Relaxed surfaces of La4Ti3O12 (R-3)

Miller indices refer to the conventional cell with roughly a = 5.6 Å, c = 26.2 Å. A slab's termination, or an adsorbate's site, needn't be the most stable one. Unless it was free, the lattice is the bulk crystal's, which may come from another functional.

A (0001) slab with H added as an adsorbate (1 H, 4 La, 12 O and 3 Ti atoms, net moment 1 μB), relaxed in RPBE with the first 10 atoms held:
20
Lattice="5.6438 0 0 -2.8219 4.8877 0 0 0 22.7975" pbc="T T F"
La 0 0 6.843
O -1.128 2.035 6.856
O 1.623 2.894 6.856
O -0.496 4.847 6.856
Ti 0 3.258 7.657
La 2.822 1.629 8.793
O 0.415 1.574 9.011
O -1.666 3.742 9.011
O 1.252 4.46 9.011
Ti 0 0 10.149
O 4.399 1.175 11.217
La -0.002 3.28 11.279
O 1.54 0.48 11.402
O 2.39 3.274 11.358
Ti 2.983 1.563 12.53
O -1.514 2.795 13.378
La -2.72 4.762 13.419
O 0.607 4.822 13.383
O 1.335 1.958 13.835
H 0.767 2.729 14.023

A (0001) slab (4 La, 12 O and 3 Ti atoms), relaxed in RPBE with the first 10 atoms held:
19
Lattice="5.6438 0 0 -2.8219 4.8877 0 0 0 22.7975" pbc="T T F"
La 0 0 6.843
O -1.128 2.035 6.856
O 1.623 2.894 6.856
O -0.496 4.847 6.856
Ti 0 3.258 7.657
La 2.822 1.629 8.793
O 0.415 1.574 9.011
O -1.666 3.742 9.011
O 1.252 4.46 9.011
Ti 0 0 10.149
O 1.571 0.428 11.287
O 4.489 1.145 11.287
O 2.407 3.315 11.286
La 0.001 3.259 11.505
Ti 2.82 1.629 12.642
O 3.315 0.042 13.444
O 1.197 1.995 13.441
O 3.947 2.853 13.442
La 0 0.002 13.454

A (0001) slab with CO added as an adsorbate (1 C, 4 La, 13 O and 3 Ti atoms), relaxed in r2SCAN with the first 5 atoms held:
21
Lattice="5.5623 0 0 -2.7811 4.8171 0 0 0 22.6658" pbc="T T F"
O -1.14 2.024 6.835
La 2.775 4.816 6.803
O 1.599 2.822 6.859
O -0.459 4.799 6.859
Ti -0.008 3.209 7.647
La 2.774 1.603 8.784
O 0.354 1.554 8.96
O -1.612 3.711 8.974
O 1.228 4.336 8.986
Ti 2.773 4.813 10.085
O 1.537 0.475 11.188
O 4.377 1.101 11.186
O 2.417 3.253 11.198
La -0.001 3.211 11.373
Ti 2.779 1.607 12.512
O 3.229 0.022 13.319
O 1.183 2.01 13.309
O 3.93 2.785 13.315
La 0.005 0.009 13.381
C -0.999 4.138 15.666
O -0.169 3.651 16.251

A (0001) slab with H2O added as an adsorbate (2 H, 4 La, 13 O and 3 Ti atoms), relaxed in r2SCAN with the first 5 atoms held:
22
Lattice="5.5623 0 0 -2.7811 4.8171 0 0 0 22.6658" pbc="T T F"
O -1.14 2.024 6.835
La 2.775 4.816 6.803
O 1.599 2.822 6.859
O -0.459 4.799 6.859
Ti -0.008 3.209 7.647
La 2.768 1.602 8.763
O 0.311 1.532 8.917
O -1.625 3.696 8.955
O 1.223 4.272 9.085
Ti 0.009 0.023 10.12
O 1.732 0.621 10.934
O 4.49 1.119 11.254
La 0 3.246 11.305
O 2.628 3.333 11.332
Ti 2.66 1.552 12.41
O 1.082 1.984 13.137
O 0.269 4.79 13.192
O 3.837 2.663 13.598
La 5.411 0.026 13.679
H 4.198 2.3 14.437
O 4.92 0.956 15.597
H 4.634 1.068 16.504

A (0001) slab with H2O added as an adsorbate (2 H, 4 La, 13 O and 3 Ti atoms), relaxed in r2SCAN with the first 5 atoms held:
22
Lattice="5.5623 0 0 -2.7811 4.8171 0 0 0 22.6658" pbc="T T F"
O -1.14 2.024 6.835
La 2.775 4.816 6.803
O 1.599 2.822 6.859
O -0.459 4.799 6.859
Ti -0.008 3.209 7.647
La 2.769 1.599 8.783
O 0.337 1.551 8.953
O -1.629 3.707 8.952
O 1.216 4.323 9.022
Ti -2.769 4.815 10.091
O 1.607 0.496 11.105
O 4.438 1.093 11.238
O 2.476 3.254 11.216
La 0.015 3.213 11.358
Ti 2.764 1.589 12.493
O 1.156 2.003 13.242
O 0.394 4.814 13.288
O 3.882 2.75 13.421
La 2.747 4.809 13.429
H -1.069 2.11 14.804
O -0.625 1.516 15.486
H 0.176 2.001 15.708

A (0001) slab with H2O added as an adsorbate (2 H, 4 La, 13 O and 3 Ti atoms), relaxed in r2SCAN with the first 5 atoms held:
22
Lattice="5.5623 0 0 -2.7811 4.8171 0 0 0 22.6658" pbc="T T F"
O -1.14 2.024 6.835
La 2.775 4.816 6.803
O 1.599 2.822 6.859
O -0.459 4.799 6.859
Ti -0.008 3.209 7.647
La 2.768 1.602 8.764
O 0.312 1.532 8.917
O -1.623 3.696 8.956
O 1.224 4.273 9.084
Ti 0.008 0.023 10.12
O 1.731 0.62 10.938
O 4.489 1.118 11.254
La -0.001 3.246 11.306
O 2.623 3.332 11.33
Ti 2.66 1.551 12.411
O 1.083 1.986 13.14
O 0.268 4.789 13.193
O 3.839 2.666 13.593
La 5.412 0.027 13.674
H 4.198 2.302 14.433
O 4.902 0.965 15.587
H 4.532 1.04 16.466

A (0001) slab (4 La, 12 O and 3 Ti atoms), relaxed in r2SCAN with the first 5 atoms held:
19
Lattice="5.5623 0 0 -2.7811 4.8171 0 0 0 22.6658" pbc="T T F"
O -1.14 2.024 6.835
La 2.775 4.816 6.803
O 1.599 2.822 6.859
O -0.459 4.799 6.859
Ti -0.008 3.209 7.647
La 2.774 1.601 8.785
O 0.354 1.55 8.954
O -1.614 3.708 8.973
O 1.228 4.334 8.993
Ti 2.779 4.816 10.082
O 1.551 0.482 11.174
O 4.392 1.106 11.195
O 2.424 3.263 11.212
La 0.002 3.213 11.383
Ti 2.783 1.605 12.518
O 3.235 0.015 13.307
O 1.178 1.993 13.308
O 3.916 2.79 13.331
La 2.782 4.814 13.361
